Relaxed surfaces of Mn23B6 (Fm-3m)

Miller indices refer to the conventional cell with roughly a = 10.5 Å. A slab's termination, or an adsorbate's site, needn't be the most stable one. Unless it was free, the lattice is the bulk crystal's, which may come from another functional.

A (111) slab (12 B and 46 Mn atoms, net moment 17 μB), relaxed in RPBE with the first 39 atoms held:
58
Lattice="7.5411 0 0 3.7536 6.5629 0 0 0 25.1601" pbc="T T F"
Mn 1.798 0.966 5.784
Mn 5.755 1.012 5.786
Mn 3.794 4.444 5.835
Mn 8.845 3.545 6.207
Mn 6.196 3.555 6.174
Mn 7.544 5.862 6.213
B 7.552 1.895 6.499
B 9.6 5.511 6.495
B 5.493 5.549 6.56
Mn 3.742 2.137 6.816
Mn 3.743 6.506 7.315
Mn 5.1 0.043 8.249
Mn 1.279 2.089 8.233
Mn 4.921 4.338 8.228
Mn 2.436 0.017 8.312
Mn 6.283 2.085 8.272
Mn 2.586 4.392 8.298
Mn 7.528 4.359 8.282
Mn 3.747 2.168 9.107
Mn 3.743 6.521 9.815
B 5.427 3.139 9.934
B 3.763 0.248 9.985
B 2.078 3.142 9.968
Mn 7.527 2.843 10.386
Mn 6.218 5.129 10.371
Mn 8.813 5.118 10.375
Mn 1.939 1.125 10.589
Mn 5.558 1.135 10.603
Mn 3.754 4.254 10.596
Mn 3.762 0.099 12.076
Mn 1.956 3.216 12.07
Mn 5.575 3.228 12.057
Mn 7.527 1.464 12.309
Mn 5.04 5.792 12.325
Mn 9.994 5.8 12.295
B 2.062 1.197 12.694
B 5.441 1.228 12.722
B 3.752 4.099 12.683
Mn 7.554 4.369 12.874
Mn 3.76 2.172 13.489
Mn 7.537 0.015 14.397
Mn 6.263 2.277 14.435
Mn 8.814 2.273 14.365
Mn 5.072 4.325 14.398
Mn 9.99 4.289 14.392
Mn 6.353 6.523 14.424
Mn 8.712 6.511 14.371
Mn 7.551 4.361 15.375
Mn 3.755 2.156 15.766
B 7.574 2.369 16.11
B 9.284 5.37 16.103
B 5.879 5.347 16.168
Mn 6.165 0.797 16.419
Mn 1.295 0.704 16.482
Mn 3.774 4.961 16.466
Mn 9.357 3.324 16.844
Mn 5.748 3.307 16.854
Mn 7.59 6.458 16.891

A (111) slab with N added as an adsorbate (12 B, 46 Mn and 1 N atoms, net moment 15.6 μB), relaxed in RPBE with the first 39 atoms held:
59
Lattice="7.5411 0 0 3.7536 6.5629 0 0 0 25.1601" pbc="T T F"
Mn 5.754 3.31 5.794
Mn 9.34 3.328 5.803
Mn 7.588 6.445 5.756
Mn 1.293 0.701 6.168
Mn 6.163 0.794 6.226
Mn 3.772 4.957 6.19
B 7.57 2.361 6.549
B 5.875 5.345 6.487
B 9.284 5.37 6.555
Mn 3.75 2.153 6.851
Mn 7.548 4.359 7.287
Mn 6.256 2.278 8.219
Mn 6.352 6.523 8.229
Mn 7.533 0.016 8.258
Mn 8.811 2.274 8.289
Mn 5.069 4.323 8.255
Mn 9.986 4.29 8.263
Mn 8.71 6.512 8.285
Mn 3.747 2.173 9.104
Mn 7.554 4.369 9.786
B 5.441 1.228 9.938
B 2.062 1.197 9.966
B 3.752 4.099 9.977
Mn 5.04 5.792 10.335
Mn 7.527 1.464 10.352
Mn 9.994 5.8 10.365
Mn 3.762 0.099 10.584
Mn 1.956 3.216 10.59
Mn 5.575 3.228 10.603
Mn 1.939 1.125 12.071
Mn 5.558 1.135 12.057
Mn 3.754 4.254 12.065
Mn 7.527 2.843 12.274
Mn 6.218 5.129 12.289
Mn 8.813 5.118 12.285
B 3.763 0.248 12.675
B 2.078 3.142 12.692
B 5.427 3.139 12.726
Mn 3.743 6.521 12.845
Mn 3.756 2.169 13.524
Mn 6.203 6.545 14.337
Mn 5.106 0.028 14.392
Mn 6.294 2.094 14.406
Mn 4.915 4.329 14.421
Mn 7.534 4.339 14.374
Mn 2.605 4.387 14.353
Mn 1.31 2.072 14.462
Mn 3.749 6.521 15.369
Mn 3.765 2.273 15.865
B 5.509 5.54 16.084
B 9.579 5.505 16.137
B 7.547 1.854 16.231
Mn 7.545 5.881 16.391
Mn 6.196 3.552 16.491
Mn 8.805 3.559 16.46
Mn 3.787 4.479 16.795
Mn 1.865 0.945 16.884
Mn 5.688 0.968 16.898
N 3.775 0.953 17.24

A (111) slab with N added as an adsorbate (12 B, 46 Mn and 1 N atoms, net moment 15.5 μB), relaxed in RPBE with the first 39 atoms held:
59
Lattice="7.5411 0 0 3.7536 6.5629 0 0 0 25.1601" pbc="T T F"
Mn 1.798 0.966 5.784
Mn 5.755 1.012 5.786
Mn 3.794 4.444 5.835
Mn 8.845 3.545 6.207
Mn 6.196 3.555 6.174
Mn 7.544 5.862 6.213
B 7.552 1.895 6.499
B 9.6 5.511 6.495
B 5.493 5.549 6.56
Mn 3.742 2.137 6.816
Mn 3.743 6.506 7.315
Mn 5.1 0.043 8.249
Mn 1.279 2.089 8.233
Mn 4.921 4.338 8.228
Mn 2.436 0.017 8.312
Mn 6.283 2.085 8.272
Mn 2.586 4.392 8.298
Mn 7.528 4.359 8.282
Mn 3.747 2.168 9.107
Mn 3.743 6.521 9.815
B 5.427 3.139 9.934
B 3.763 0.248 9.985
B 2.078 3.142 9.968
Mn 7.527 2.843 10.386
Mn 6.218 5.129 10.371
Mn 8.813 5.118 10.375
Mn 1.939 1.125 10.589
Mn 5.558 1.135 10.603
Mn 3.754 4.254 10.596
Mn 3.762 0.099 12.076
Mn 1.956 3.216 12.07
Mn 5.575 3.228 12.057
Mn 7.527 1.464 12.309
Mn 5.04 5.792 12.325
Mn 9.994 5.8 12.295
B 2.062 1.197 12.694
B 5.441 1.228 12.722
B 3.752 4.099 12.683
Mn 7.554 4.369 12.874
Mn 3.767 2.177 13.508
Mn 0.007 0.005 14.386
Mn 6.263 2.279 14.422
Mn 8.798 2.259 14.352
Mn 2.452 4.276 14.433
Mn 5.072 4.31 14.396
Mn 6.362 6.512 14.402
Mn 8.732 6.512 14.393
Mn 7.555 4.371 15.398
Mn 3.882 2.223 15.817
B 7.576 2.361 16.099
B 9.232 5.341 16.194
B 5.859 5.351 16.152
Mn 6.19 0.767 16.425
Mn 1.285 0.699 16.483
Mn 3.764 4.98 16.476
Mn 5.784 3.326 16.838
Mn 9.374 3.243 16.855
Mn 7.514 6.513 16.893
N 2.761 1.582 17.217

A (111) slab (12 B and 46 Mn atoms, net moment 17 μB), relaxed in RPBE with the first 39 atoms held:
58
Lattice="7.5411 0 0 3.7536 6.5629 0 0 0 25.1601" pbc="T T F"
Mn 5.754 3.31 5.794
Mn 9.34 3.328 5.803
Mn 7.588 6.445 5.756
Mn 1.293 0.701 6.168
Mn 6.163 0.794 6.226
Mn 3.772 4.957 6.19
B 7.57 2.361 6.549
B 5.875 5.345 6.487
B 9.284 5.37 6.555
Mn 3.75 2.153 6.851
Mn 7.548 4.359 7.287
Mn 6.256 2.278 8.219
Mn 6.352 6.523 8.229
Mn 7.533 0.016 8.258
Mn 8.811 2.274 8.289
Mn 5.069 4.323 8.255
Mn 9.986 4.29 8.263
Mn 8.71 6.512 8.285
Mn 3.747 2.173 9.104
Mn 7.554 4.369 9.786
B 5.441 1.228 9.938
B 2.062 1.197 9.966
B 3.752 4.099 9.977
Mn 5.04 5.792 10.335
Mn 7.527 1.464 10.352
Mn 9.994 5.8 10.365
Mn 3.762 0.099 10.584
Mn 1.956 3.216 10.59
Mn 5.575 3.228 10.603
Mn 1.939 1.125 12.071
Mn 5.558 1.135 12.057
Mn 3.754 4.254 12.065
Mn 7.527 2.843 12.274
Mn 6.218 5.129 12.289
Mn 8.813 5.118 12.285
B 3.763 0.248 12.675
B 2.078 3.142 12.692
B 5.427 3.139 12.726
Mn 3.743 6.521 12.845
Mn 3.758 2.162 13.504
Mn 2.436 0.017 14.346
Mn 5.103 0.041 14.407
Mn 1.282 2.088 14.42
Mn 6.285 2.084 14.384
Mn 4.922 4.339 14.429
Mn 2.59 4.391 14.358
Mn 7.532 4.358 14.373
Mn 3.744 6.507 15.346
Mn 3.746 2.138 15.813
B 5.492 5.551 16.099
B 7.554 1.895 16.158
B 9.603 5.512 16.165
Mn 8.846 3.547 16.445
Mn 7.545 5.86 16.439
Mn 6.197 3.557 16.474
Mn 3.797 4.438 16.821
Mn 1.807 0.971 16.867
Mn 5.753 1.016 16.868

A (111) slab with H added as an adsorbate (12 B, 1 H and 46 Mn atoms, net moment 17.5 μB), relaxed in RPBE with the first 29 atoms held:
59
Lattice="7.5411 0 0 3.7536 6.5629 0 0 0 25.1601" pbc="T T F"
Mn 1.798 0.966 5.784
Mn 5.755 1.012 5.786
Mn 3.794 4.444 5.835
Mn 8.845 3.545 6.207
Mn 6.196 3.555 6.174
Mn 7.544 5.862 6.213
B 7.552 1.895 6.499
B 9.6 5.511 6.495
B 5.493 5.549 6.56
Mn 3.742 2.137 6.816
Mn 3.743 6.506 7.315
Mn 5.1 0.043 8.249
Mn 1.279 2.089 8.233
Mn 4.921 4.338 8.228
Mn 2.436 0.017 8.312
Mn 6.283 2.085 8.272
Mn 2.586 4.392 8.298
Mn 7.528 4.359 8.282
Mn 3.747 2.168 9.107
Mn 3.743 6.521 9.815
B 5.427 3.139 9.934
B 3.763 0.248 9.985
B 2.078 3.142 9.968
Mn 7.527 2.843 10.386
Mn 6.218 5.129 10.371
Mn 8.813 5.118 10.375
Mn 1.939 1.125 10.589
Mn 5.558 1.135 10.603
Mn 3.754 4.254 10.596
Mn 5.57 3.234 12.047
Mn 3.764 0.083 12.064
Mn 1.968 3.215 12.067
Mn 7.513 1.459 12.322
Mn 5.046 5.803 12.321
Mn 9.992 5.796 12.306
B 2.065 1.179 12.711
B 5.45 1.219 12.718
B 3.769 4.144 12.732
Mn 7.528 4.359 12.946
Mn 3.765 2.176 13.491
Mn 0.019 0.008 14.398
Mn 6.259 2.271 14.441
Mn 8.815 2.272 14.372
Mn 5.082 4.312 14.416
Mn 9.986 4.291 14.417
Mn 6.367 6.52 14.432
Mn 8.717 6.506 14.385
Mn 7.551 4.354 15.398
Mn 3.752 2.161 15.786
B 7.573 2.356 16.115
B 5.871 5.348 16.172
B 9.274 5.359 16.151
Mn 6.185 0.785 16.396
Mn 3.781 4.959 16.447
Mn 1.304 0.709 16.491
Mn 5.761 3.308 16.882
Mn 9.336 3.309 16.858
Mn 7.576 6.443 16.897
H 2.719 1.587 17.317

A (111) slab with H added as an adsorbate (12 B, 1 H and 46 Mn atoms, net moment 19.6 μB), relaxed in RPBE with the first 29 atoms held:
59
Lattice="7.5411 0 0 3.7536 6.5629 0 0 0 25.1601" pbc="T T F"
Mn 5.754 3.31 5.794
Mn 9.34 3.328 5.803
Mn 7.588 6.445 5.756
Mn 1.293 0.701 6.168
Mn 6.163 0.794 6.226
Mn 3.772 4.957 6.19
B 7.57 2.361 6.549
B 5.875 5.345 6.487
B 9.284 5.37 6.555
Mn 3.75 2.153 6.851
Mn 7.548 4.359 7.287
Mn 6.256 2.278 8.219
Mn 6.352 6.523 8.229
Mn 7.533 0.016 8.258
Mn 8.811 2.274 8.289
Mn 5.069 4.323 8.255
Mn 9.986 4.29 8.263
Mn 8.71 6.512 8.285
Mn 3.747 2.173 9.104
Mn 7.554 4.369 9.786
B 5.441 1.228 9.938
B 2.062 1.197 9.966
B 3.752 4.099 9.977
Mn 5.04 5.792 10.335
Mn 7.527 1.464 10.352
Mn 9.994 5.8 10.365
Mn 3.762 0.099 10.584
Mn 1.956 3.216 10.59
Mn 5.575 3.228 10.603
Mn 5.573 1.137 12.042
Mn 1.944 1.136 12.053
Mn 3.752 4.257 12.073
Mn 7.531 2.856 12.291
Mn 6.224 5.122 12.284
Mn 8.796 5.125 12.309
B 3.775 0.247 12.681
B 2.041 3.163 12.711
B 5.457 3.153 12.731
Mn 3.746 6.542 12.9
Mn 3.75 2.179 13.49
Mn 2.459 0.017 14.364
Mn 5.092 0.053 14.412
Mn 1.275 2.073 14.431
Mn 6.277 2.102 14.391
Mn 7.533 4.349 14.372
Mn 2.588 4.38 14.381
Mn 4.927 4.36 14.43
Mn 3.742 6.515 15.355
Mn 3.729 2.147 15.808
B 5.491 5.558 16.095
B 7.547 1.912 16.156
B 9.591 5.517 16.151
Mn 6.196 3.563 16.486
Mn 8.814 3.578 16.474
Mn 7.539 5.818 16.482
Mn 3.789 4.439 16.827
Mn 1.798 0.979 16.883
Mn 5.739 1.028 16.855
H 7.566 4.347 17.531

A (111) slab (12 B and 46 Mn atoms, net moment 19.4 μB), relaxed in RPBE with the first 29 atoms held:
58
Lattice="7.5411 0 0 3.7536 6.5629 0 0 0 25.1601" pbc="T T F"
Mn 5.754 3.31 5.794
Mn 9.34 3.328 5.803
Mn 7.588 6.445 5.756
Mn 1.293 0.701 6.168
Mn 6.163 0.794 6.226
Mn 3.772 4.957 6.19
B 7.57 2.361 6.549
B 5.875 5.345 6.487
B 9.284 5.37 6.555
Mn 3.75 2.153 6.851
Mn 7.548 4.359 7.287
Mn 6.256 2.278 8.219
Mn 6.352 6.523 8.229
Mn 7.533 0.016 8.258
Mn 8.811 2.274 8.289
Mn 5.069 4.323 8.255
Mn 9.986 4.29 8.263
Mn 8.71 6.512 8.285
Mn 3.747 2.173 9.104
Mn 7.554 4.369 9.786
B 5.441 1.228 9.938
B 2.062 1.197 9.966
B 3.752 4.099 9.977
Mn 5.04 5.792 10.335
Mn 7.527 1.464 10.352
Mn 9.994 5.8 10.365
Mn 3.762 0.099 10.584
Mn 1.956 3.216 10.59
Mn 5.575 3.228 10.603
Mn 5.573 1.138 12.043
Mn 1.948 1.137 12.053
Mn 3.754 4.259 12.072
Mn 7.532 2.853 12.29
Mn 6.227 5.121 12.28
Mn 8.794 5.123 12.305
B 3.776 0.244 12.682
B 2.043 3.161 12.712
B 5.458 3.154 12.728
Mn 11.285 6.551 12.893
Mn 3.756 2.177 13.491
Mn 2.441 0.025 14.351
Mn 5.097 0.051 14.413
Mn 1.272 2.085 14.428
Mn 6.285 2.1 14.39
Mn 2.59 4.392 14.371
Mn 4.924 4.357 14.421
Mn 7.533 4.357 14.373
Mn 3.742 6.517 15.354
Mn 3.743 2.157 15.807
B 5.492 5.562 16.099
B 7.555 1.908 16.164
B 9.599 5.521 16.167
Mn 6.198 3.567 16.474
Mn 8.846 3.557 16.46
Mn 7.544 5.868 16.454
Mn 3.798 4.446 16.822
Mn 1.808 0.981 16.876
Mn 5.747 1.031 16.863

A (111) slab with Cl added as an adsorbate (12 B, 1 Cl and 46 Mn atoms, net moment 16.6 μB), relaxed in RPBE with the first 29 atoms held:
59
Lattice="7.5411 0 0 3.7536 6.5629 0 0 0 25.1601" pbc="T T F"
Mn 1.798 0.966 5.784
Mn 5.755 1.012 5.786
Mn 3.794 4.444 5.835
Mn 8.845 3.545 6.207
Mn 6.196 3.555 6.174
Mn 7.544 5.862 6.213
B 7.552 1.895 6.499
B 9.6 5.511 6.495
B 5.493 5.549 6.56
Mn 3.742 2.137 6.816
Mn 3.743 6.506 7.315
Mn 5.1 0.043 8.249
Mn 1.279 2.089 8.233
Mn 4.921 4.338 8.228
Mn 2.436 0.017 8.312
Mn 6.283 2.085 8.272
Mn 2.586 4.392 8.298
Mn 7.528 4.359 8.282
Mn 3.747 2.168 9.107
Mn 3.743 6.521 9.815
B 5.427 3.139 9.934
B 3.763 0.248 9.985
B 2.078 3.142 9.968
Mn 7.527 2.843 10.386
Mn 6.218 5.129 10.371
Mn 8.813 5.118 10.375
Mn 1.939 1.125 10.589
Mn 5.558 1.135 10.603
Mn 3.754 4.254 10.596
Mn 5.576 3.238 12.048
Mn 3.763 0.077 12.067
Mn 1.963 3.218 12.066
Mn 7.515 1.463 12.33
Mn 5.047 5.801 12.33
Mn 9.992 5.794 12.312
B 2.063 1.18 12.707
B 5.453 1.218 12.716
B 3.768 4.142 12.728
Mn 7.54 4.36 12.954
Mn 3.766 2.174 13.472
Mn 7.549 0.016 14.413
Mn 6.263 2.276 14.431
Mn 8.835 2.27 14.387
Mn 2.456 4.286 14.426
Mn 5.087 4.316 14.404
Mn 6.359 6.523 14.438
Mn 8.718 6.522 14.402
Mn 7.572 4.363 15.418
Mn 3.781 2.187 15.737
B 7.573 2.354 16.092
B 5.872 5.334 16.156
B 9.279 5.359 16.162
Mn 6.176 0.792 16.422
Mn 1.259 0.673 16.529
Mn 3.784 4.944 16.455
Mn 5.769 3.305 16.856
Mn 9.311 3.312 16.925
Mn 7.563 6.424 16.944
Cl 2.588 1.473 18.446

A (111) slab with Cl added as an adsorbate (12 B, 1 Cl and 46 Mn atoms, net moment 16.6 μB), relaxed in RPBE with the first 29 atoms held:
59
Lattice="7.5411 0 0 3.7536 6.5629 0 0 0 25.1601" pbc="T T F"
Mn 5.754 3.31 5.794
Mn 9.34 3.328 5.803
Mn 7.588 6.445 5.756
Mn 1.293 0.701 6.168
Mn 6.163 0.794 6.226
Mn 3.772 4.957 6.19
B 7.57 2.361 6.549
B 5.875 5.345 6.487
B 9.284 5.37 6.555
Mn 3.75 2.153 6.851
Mn 7.548 4.359 7.287
Mn 6.256 2.278 8.219
Mn 6.352 6.523 8.229
Mn 7.533 0.016 8.258
Mn 8.811 2.274 8.289
Mn 5.069 4.323 8.255
Mn 9.986 4.29 8.263
Mn 8.71 6.512 8.285
Mn 3.747 2.173 9.104
Mn 7.554 4.369 9.786
B 5.441 1.228 9.938
B 2.062 1.197 9.966
B 3.752 4.099 9.977
Mn 5.04 5.792 10.335
Mn 7.527 1.464 10.352
Mn 9.994 5.8 10.365
Mn 3.762 0.099 10.584
Mn 1.956 3.216 10.59
Mn 5.575 3.228 10.603
Mn 5.57 1.128 12.049
Mn 1.94 1.127 12.06
Mn 3.755 4.261 12.066
Mn 7.528 2.83 12.298
Mn 6.231 5.115 12.282
Mn 8.79 5.114 12.301
B 3.774 0.236 12.678
B 5.447 3.15 12.726
B 2.051 3.154 12.713
Mn 11.282 6.55 12.893
Mn 3.756 2.167 13.477
Mn 2.445 0.026 14.354
Mn 5.097 0.041 14.408
Mn 1.277 2.089 14.439
Mn 6.274 2.097 14.42
Mn 4.916 4.347 14.415
Mn 2.596 4.4 14.354
Mn 7.525 4.369 14.406
Mn 3.755 6.534 15.381
Mn 3.733 2.183 15.756
B 5.5 5.55 16.08
B 9.596 5.5 16.131
B 7.55 1.882 16.221
Mn 8.843 3.533 16.429
Mn 6.172 3.551 16.477
Mn 7.545 5.848 16.484
Mn 3.792 4.456 16.797
Mn 1.817 0.95 16.946
Mn 5.737 0.975 16.921
Cl 3.784 0.627 18.499

A (111) slab with Cl added as an adsorbate (12 B, 1 Cl and 46 Mn atoms, net moment 20.1 μB), relaxed in RPBE with the first 29 atoms held:
59
Lattice="7.5411 0 0 3.7536 6.5629 0 0 0 25.1601" pbc="T T F"
Mn 5.754 3.31 5.794
Mn 9.34 3.328 5.803
Mn 7.588 6.445 5.756
Mn 1.293 0.701 6.168
Mn 6.163 0.794 6.226
Mn 3.772 4.957 6.19
B 7.57 2.361 6.549
B 5.875 5.345 6.487
B 9.284 5.37 6.555
Mn 3.75 2.153 6.851
Mn 7.548 4.359 7.287
Mn 6.256 2.278 8.219
Mn 6.352 6.523 8.229
Mn 7.533 0.016 8.258
Mn 8.811 2.274 8.289
Mn 5.069 4.323 8.255
Mn 9.986 4.29 8.263
Mn 8.71 6.512 8.285
Mn 3.747 2.173 9.104
Mn 7.554 4.369 9.786
B 5.441 1.228 9.938
B 2.062 1.197 9.966
B 3.752 4.099 9.977
Mn 5.04 5.792 10.335
Mn 7.527 1.464 10.352
Mn 9.994 5.8 10.365
Mn 3.762 0.099 10.584
Mn 1.956 3.216 10.59
Mn 5.575 3.228 10.603
Mn 5.576 1.137 12.043
Mn 1.944 1.137 12.053
Mn 3.752 4.258 12.072
Mn 7.528 2.861 12.3
Mn 6.23 5.119 12.296
Mn 8.801 5.125 12.325
B 3.775 0.253 12.674
B 5.449 3.145 12.722
B 2.045 3.165 12.704
Mn 3.748 6.54 12.882
Mn 3.746 2.182 13.495
Mn 2.469 0.028 14.358
Mn 5.075 0.054 14.412
Mn 1.279 2.083 14.416
Mn 6.27 2.113 14.39
Mn 7.529 4.347 14.426
Mn 2.577 4.365 14.391
Mn 4.934 4.355 14.418
Mn 3.743 6.518 15.311
Mn 3.726 2.161 15.824
B 5.491 5.557 16.044
B 7.551 1.925 16.112
B 9.6 5.527 16.11
Mn 6.175 3.553 16.527
Mn 8.853 3.578 16.515
Mn 7.541 5.846 16.534
Mn 5.77 1.022 16.835
Mn 3.797 4.479 16.818
Mn 1.774 0.968 16.851
Cl 7.513 4.319 18.436
